Relaxed structures: amorphous Si64Ca28P8 oxide

A learned potential made each cell by melting and quenching, and DFT then relaxed it at 0 K.

A cell of the glass, with its volume free (Ca10O61P2Si23), relaxed in r2SCAN+rVV10:
96
Lattice="11.0042 0 0 0 11.0042 0 0 0 11.0042" pbc="T T T"
Si 5.476 5.876 0.135
O 2.821 3.261 0.213
O 6.787 6.88 0.227
O 9.103 8.059 0.162
O 3.891 0.873 0.464
O 5.907 4.44 0.615
Ca 2.009 5.676 0.613
O 4.265 6.569 1.043
O 4.012 9.272 1.012
O 7.029 9.424 1.007
Si 7.691 7.92 1.054
Ca 0.321 8.205 1.098
Si 3.095 2.013 1.324
Si 0.443 0.322 1.554
O 1.659 1.387 1.747
O 8.786 4.239 1.659
O 10.072 1.19 1.78
Si 3.798 7.921 1.89
O 0.329 5.949 2.009
Ca 6.119 3.007 2.196
O 2.285 7.7 2.307
O 0.617 10.017 2.411
O 7.96 7.336 2.517
O 3.941 2.464 2.591
O 7.726 1.05 3.095
Si 9.336 1.399 3.178
P 8.724 4.241 3.165
O 4.806 8.073 3.159
Si 10.962 6.212 3.526
O 10.276 7.785 3.546
O 5.683 10.584 3.594
O 9.448 2.927 3.694
O 7.314 4.279 3.693
O 8.195 9.516 3.718
O 9.616 5.287 3.91
Si 8.659 7.972 3.88
Si 7.225 10.756 4.004
O 9.963 0.398 4.247
Ca 1.376 8.851 4.211
Si 4.733 9.355 4.211
O 3.263 9.968 4.323
Ca 3.222 1.266 4.748
O 1.001 6.23 4.731
O 8.281 7.306 5.263
O 1.19 1.044 5.467
O 5.427 8.833 5.537
O 7.361 0.111 5.589
Si 10.779 0.441 5.657
Ca 6.156 6.672 5.834
O 3.244 3.118 6.211
O 10.878 9.828 6.17
O 7.555 2.638 6.429
Ca 2.313 5.177 6.378
Si 8.054 1.135 6.619
O 9.659 1.117 6.636
O 4.515 0.858 6.75
Ca 9.296 5.966 6.891
O 4.189 6.116 7.028
O 7.273 5.073 7.193
Si 4.11 2.313 7.308
Ca 5.542 9.866 7.493
Si 6.911 3.6 7.596
O 5.376 3.229 7.779
O 0.568 6.036 7.772
Si 0.178 9.6 7.766
O 6.15 7.652 7.874
O 1.53 8.76 7.926
O 7.521 0.65 8.098
Si 4.824 6.875 8.3
O 0.397 0.069 8.385
O 10.162 4.137 8.455
O 10.007 8.902 8.614
O 3.314 2.151 8.762
O 3.85 8.117 8.771
O 1.789 4.295 8.942
P 0.321 5.017 8.873
O 8.704 6.693 8.981
O 7.589 3.078 9.1
Si 2.405 8.568 9.297
Si 7.966 1.519 9.418
Si 8.841 8.177 9.475
O 7.674 9.344 9.492
O 4.929 5.891 9.617
Si 0.011 0.819 9.739
O 9.526 1.408 9.707
Si 2.282 2.907 9.684
O 2.708 10.097 9.868
O 0.95 2.081 9.978
O 5.329 10.244 10.02
O 0.085 5.454 10.313
Ca 8.768 4.88 10.405
O 1.756 7.668 10.43
Si 6.847 10.197 10.593
O 7.256 0.778 10.69
Si 3.93 10.385 10.869
O 0.218 10.812 11.002

A cell of the glass, with its volume free (Ca10O66P4Si23), relaxed in r2SCAN+rVV10:
103
Lattice="11.1512 0 0 0 11.1512 0 0 0 11.1512" pbc="T T T"
Si 6.202 0.635 0.125
O 5.547 10.268 0.507
O 7.712 0.677 0.645
O 10.346 1.22 0.554
O 5.143 1.722 0.607
Ca 8.731 2.745 0.74
Si 3.955 7.281 0.77
O 3.109 8.62 0.809
O 2.127 2.789 0.91
Ca 5.279 4.02 0.973
O 5.526 7.656 1.096
O 1.084 10.868 1.064
Ca 3.164 0.697 1.304
Si 6.046 9.105 1.58
P 11.072 0.492 1.651
O 7.452 4.668 1.669
O 7.691 9.161 1.727
O 3.654 6.003 1.764
O 10.042 10.352 1.964
Ca 1.296 8.866 2.08
O 0.407 5.349 2.535
Si 8.684 9.923 2.796
O 0.223 1.267 2.901
O 9.246 3.5 2.922
P 8.29 4.65 2.917
Ca 1.544 3.47 2.998
O 9.188 6.023 3.007
O 5.398 9.353 3.038
O 2.875 10.318 3.07
O 5.001 3.551 3.155
O 8.009 0.108 3.308
O 3.027 1.796 3.315
Si 3.718 6.216 3.433
P 10.674 5.957 3.544
O 5.55 0.977 3.641
O 3.229 7.798 3.588
O 11.098 7.44 3.737
Si 3.9 9.301 3.706
Si 4.488 2.226 3.835
O 5.285 6.263 3.852
O 9.104 8.998 4.045
O 7.488 4.78 4.216
O 2.803 5.202 4.223
O 0.501 9.868 4.297
Si 6.909 0.56 4.372
Si 10.605 8.766 4.649
Ca 1.656 0.588 4.675
O 10.632 5.359 4.967
Si 6.267 5.598 4.953
O 7.591 1.823 5.101
O 4.103 9.678 5.284
O 0.949 3.18 5.412
O 6.664 10.474 5.407
O 4.218 2.169 5.485
O 6.988 6.917 5.639
Si 10.921 4.059 6.012
O 5.628 4.67 6.043
O 9.437 3.397 6.174
Ca 3.389 4.352 6.25
O 10.568 8.352 6.201
Si 5.348 10.037 6.243
Si 8.542 2.085 6.352
O 9.579 0.841 6.68
Si 4.143 1.54 6.997
Si 6.921 7.692 7.032
O 4.979 0.144 7.178
O 2.566 1.051 7.151
O 5.635 8.708 7.161
O 8.181 8.669 7.211
O 0.057 4.713 7.489
O 7.491 2.196 7.601
Si 9.745 8.555 7.559
O 4.461 2.732 7.958
O 4.071 5.574 8.042
Si 10.112 0.387 8.144
O 7.012 6.518 8.2
Ca 6.015 4.254 8.258
O 10.082 9.93 8.359
O 0.433 0.842 8.506
O 10.039 7.356 8.556
Si 2.043 0.553 8.66
O 2.545 10.248 8.978
Si 0.451 4.912 9.057
O 1.705 5.929 9.116
O 9.012 0.901 9.242
Si 7.538 1.688 9.165
Si 3.28 5.619 9.398
O 6.396 0.59 9.602
O 0.914 3.493 9.676
Ca 4.278 9.182 9.657
O 2.605 1.559 9.834
P 6.865 6.785 9.797
O 6.383 8.205 9.859
O 7.438 3.014 10.034
O 10.496 5.477 10.111
Si 9.883 6.997 10.152
O 3.386 4.21 10.274
O 6.085 5.598 10.277
O 8.278 6.7 10.406
O 3.787 6.837 10.36
Si 2.24 3.011 10.5
Ca 9.211 10.231 10.892
O 10.342 8.165 11.11

A cell of the glass, with its volume free (Ca10O61P2Si23), relaxed in r2SCAN+rVV10:
96
Lattice="10.93 0 0 0 10.93 0 0 0 10.93" pbc="T T T"
O 7.902 2.962 0.083
O 10.113 10.618 0.09
O 2.469 2.415 0.168
O 9.642 5.022 0.446
O 4.47 5.807 0.505
Ca 6.476 1.101 0.739
O 4.919 2.895 0.807
Ca 2.427 0.157 0.869
O 7.266 6.235 0.862
Ca 0.648 3.37 1.097
Si 8.777 6.13 1.336
O 9.514 7.627 1.255
O 1.089 8.807 1.268
Si 10.06 0.144 1.591
O 4.701 10.711 1.846
O 8.485 0.61 1.934
O 0.272 1.237 1.966
Si 10.722 8.369 2.134
Ca 5.432 6.802 2.212
O 10.189 9.798 2.688
O 1.845 3.614 2.817
O 8.939 5.485 2.799
O 2.63 10.516 3.144
O 0.204 7.246 3.21
P 4.123 10.156 3.15
O 6.548 1.631 3.272
Si 7.961 0.823 3.448
O 4.46 8.689 3.401
O 3.952 5.283 3.649
O 4.071 2.545 3.671
Si 3.135 3.926 3.708
Ca 1.292 1.256 4.091
O 9.078 1.755 4.126
O 6.7 6.309 4.06
Si 8.142 5.676 4.209
O 7.68 10.359 4.211
Si 5.239 1.633 4.272
O 4.736 0.074 4.371
O 8.185 4.165 4.842
Si 10.763 6.949 4.758
O 9.203 6.619 5.039
Ca 4.719 6.921 5.137
O 10.737 3.174 5.229
Si 9.113 2.914 5.283
O 2.411 3.549 5.258
O 0.726 5.69 5.267
O 0.178 8.306 5.506
O 5.656 2.21 5.729
Si 0.997 4.183 5.752
Si 7.83 10.117 5.824
O 1.072 10.819 5.858
O 9.397 10.267 6.153
O 7.344 8.625 6.256
Si 10.913 9.735 6.272
O 6.93 0.25 6.594
O 8.437 2.169 6.55
O 3.493 5.594 6.613
O 3.778 8.186 6.762
Si 6.832 1.923 6.929
Ca 3.999 3.483 7.171
O 9.303 4.478 7.186
O 7.236 6.217 7.156
O 6.644 3.681 7.35
O 0.963 4.001 7.38
Si 3.204 6.885 7.524
Si 7.733 7.718 7.54
O 3.641 1.123 7.631
Ca 2.603 9.964 7.599
Si 7.761 4.776 7.668
O 0.294 9.259 7.798
O 1.671 7.261 7.926
O 9.274 7.82 8.018
Si 10.592 4.506 8.211
O 6.165 1.592 8.438
Si 0.084 7.622 8.36
Si 4.799 0.736 8.638
O 10.723 5.99 8.7
O 4.979 10.05 8.727
O 4.092 6.558 8.882
O 6.899 8.198 8.864
O 7.96 4.896 9.301
O 4.102 3.531 9.468
O 10.227 3.501 9.472
Si 5.89 9.16 9.757
O 0.087 8.079 9.949
O 2.248 9.75 10.006
O 4.347 1.106 10.215
Ca 8.911 9.062 10.178
Si 8.892 3.982 10.333
Si 3.952 6.921 10.441
P 3.905 2.602 10.647
Ca 6.038 4.555 10.624
Si 1.488 8.507 10.64
O 6.884 10.07 10.61
O 4.917 8.246 10.694
O 2.403 7.187 10.774

A cell of the glass, with its volume free (Ca10O66P4Si23), relaxed in r2SCAN+rVV10:
103
Lattice="11.177 0 0 0 11.177 0 0 0 11.177" pbc="T T T"
O 1.847 3.694 0.077
O 10.391 3.279 0.241
O 4.228 4.798 0.357
O 7.101 3.009 0.501
Si 0.073 9.231 0.457
Ca 5.232 10.228 0.531
O 7.797 7.259 0.705
Si 5.789 2.17 0.827
O 4.925 8.084 0.825
O 7.886 9.846 0.777
Ca 8.477 1.088 0.874
O 9.964 8.393 0.928
Ca 7.927 5.015 1.01
Si 0.716 3.198 1.08
P 8.405 8.505 1.222
O 6.308 0.768 1.428
O 0.948 1.67 1.489
O 1.008 9.407 1.802
Si 4.614 4.478 1.937
O 4.794 2.832 1.969
O 1.554 6.736 2.144
O 0.696 4.25 2.347
O 5.983 5.146 2.388
O 3.293 4.857 2.808
Si 1.499 8.215 2.818
O 8.367 8.464 2.809
O 4.453 10.603 2.767
O 8.212 1.792 3.049
Si 1.749 5.291 2.964
O 8.922 4.18 3.051
Ca 0.496 0.403 3.178
O 3.018 8.554 3.311
Ca 6.107 1.019 3.632
P 9.095 2.835 3.78
P 3.552 9.966 3.788
O 10.501 2.235 3.942
O 9.617 10.665 3.885
O 0.408 8.267 3.989
Si 8.611 9.454 4.088
O 2.367 10.776 4.198
Ca 6.986 4.704 4.346
O 1.445 5.586 4.518
O 7.084 9.941 4.596
O 5.693 2.888 4.8
O 4.473 9.584 5.012
O 8.522 3.001 5.209
O 9.245 8.493 5.258
Si 10.853 8.359 5.426
O 6.28 7.547 5.454
Si 5.965 9.141 5.517
Ca 9.759 0.951 5.872
O 3.658 1.728 6.041
Si 0.971 5.752 6.051
Si 4.877 2.825 6.151
O 0.009 7.034 6.246
O 0.287 9.655 6.183
O 4.135 4.242 6.483
O 7.054 5.215 6.536
O 0.12 4.508 6.562
Si 6.396 6.614 6.845
O 2.257 6.032 6.996
O 1.779 0.301 7.137
O 5.989 9.62 7.06
O 8.09 0.859 7.216
O 4.835 6.574 7.347
Si 2.731 1.571 7.361
O 5.772 2.36 7.432
Si 3.686 5.446 7.433
O 10.266 2.357 7.496
O 1.813 2.881 7.542
Ca 8.068 3.334 7.493
Si 0.973 10.16 7.564
Si 0.279 3.355 7.713
O 7.226 7.5 7.93
O 1.982 9.147 8.306
Si 6.695 8.954 8.386
O 10.848 10.481 8.479
Si 7.905 0.352 8.692
O 3.727 1.504 8.658
O 7.894 9.908 8.848
O 3.502 5.025 9.023
Si 5.294 2.026 9.075
O 0.181 4.2 9.148
O 6.534 0.939 9.359
O 5.649 3.651 9.419
O 5.627 8.852 9.601
Si 10.701 0.377 9.707
O 9.113 0.84 9.736
O 0.672 1.429 9.662
O 8.867 4.22 9.65
Si 2.415 8.974 9.88
Si 4.809 4.86 10.029
O 5.645 6.244 10.029
O 3.339 7.609 9.953
P 10.229 4.378 10.246
Si 4.939 7.641 10.508
Ca 1.714 5.8 10.554
O 0.994 8.41 10.58
O 3.007 10.254 10.606
Ca 2.5 1.403 10.847
O 4.78 1.8 10.76
O 10.582 5.683 10.909
O 10.776 10.685 11.137

A cell of the glass, with its volume free (Ca10O66P4Si23), relaxed in r2SCAN+rVV10:
103
Lattice="11.2409 0 0 0 11.2409 0 0 0 11.2409" pbc="T T T"
Ca 1.758 3.719 0.09
O 5.529 8.835 0.123
Si 6.144 7.217 0.154
O 8.179 0.945 0.423
O 2.965 5.669 0.517
O 3.765 2.594 0.669
O 6.848 3.474 0.73
Si 7.865 4.677 0.679
O 7.474 6.254 0.719
O 8.543 9.741 0.737
O 0.12 5.152 0.981
Ca 1.508 7.543 0.969
O 10.527 8.106 1.185
O 1.787 9.814 1.441
O 5.22 6.86 1.502
Si 3.979 5.891 1.764
Si 9.786 9.387 1.756
O 8.926 4.399 1.91
O 10.672 10.731 1.985
Ca 8.177 2.174 2.231
Si 3.817 3.086 2.173
Si 10.539 4.582 2.199
O 1.41 1.056 2.346
O 4.539 4.51 2.42
Si 1.006 10.72 2.481
O 10.908 3 2.594
O 2.238 3.436 2.609
O 2.998 6.641 2.893
Si 1.101 2.42 3.144
O 4.325 1.97 3.243
O 9.063 9.225 3.178
O 10.644 5.412 3.586
O 6.481 8.633 3.619
O 5.19 10.949 3.601
O 6.745 1.641 3.782
O 8.441 6.824 3.953
Si 8.035 8.377 4.031
O 3.835 8.806 4.041
P 5.358 1.191 4.112
O 1.099 10.374 4.054
Si 3.132 7.375 4.337
Si 5.263 9.483 4.288
Si 9.561 5.916 4.678
O 1.136 2.288 4.752
O 1.617 7.443 4.91
O 8.748 4.72 5.373
O 4.911 1.233 5.542
O 3.988 6.672 5.479
O 8.202 8.925 5.554
Si 1.147 10.38 5.677
O 10.02 2.548 5.814
O 5.615 4.626 5.771
O 10.446 6.708 5.781
O 5.66 9.61 5.904
Si 0.254 1.982 6.087
Si 0.504 7.606 6.054
O 0.075 9.168 6.1
O 0.227 0.379 6.293
Si 5.248 6.046 6.28
O 2.558 10.269 6.336
Si 8.905 3.537 6.445
O 6.452 7.156 6.355
Si 6.908 8.684 6.498
O 7.505 2.768 6.742
Ca 4.983 2.968 7.008
O 0.831 2.721 7.408
Ca 4.247 11.059 7.501
O 8.594 0.56 7.601
O 1.079 7.277 7.581
O 9.428 4.117 7.899
O 4.743 5.99 7.876
O 7.491 9.119 7.93
Ca 9.89 10.181 7.858
Si 7.481 1.585 7.951
O 3.114 1.93 7.951
O 5.953 1.173 8.212
P 1.913 2.619 8.575
O 7.227 5.208 8.701
O 10.086 7.913 8.664
P 0.356 7.962 8.859
O 5.196 9.194 8.948
O 2.135 4.061 9.047
O 0.799 9.406 8.959
Si 8.345 4.089 9.11
Si 5.646 5.25 9.06
O 5.084 3.788 9.233
O 7.805 2.573 9.286
Si 6.775 9.136 9.402
Ca 2.944 6.294 9.483
O 1.343 1.829 9.76
O 0.727 7.034 10.014
O 7.291 10.562 10.048
O 9.812 10.867 10.146
O 7.338 7.84 10.198
O 5.328 6.26 10.29
O 3.903 10.92 10.337
Si 4.293 9.36 10.399
Ca 5.524 1.998 10.514
O 3.038 8.376 10.452
O 8.885 4.624 10.56
Ca 1.648 10.851 10.556
Ca 9.525 6.969 10.723
P 8.542 10.926 10.939
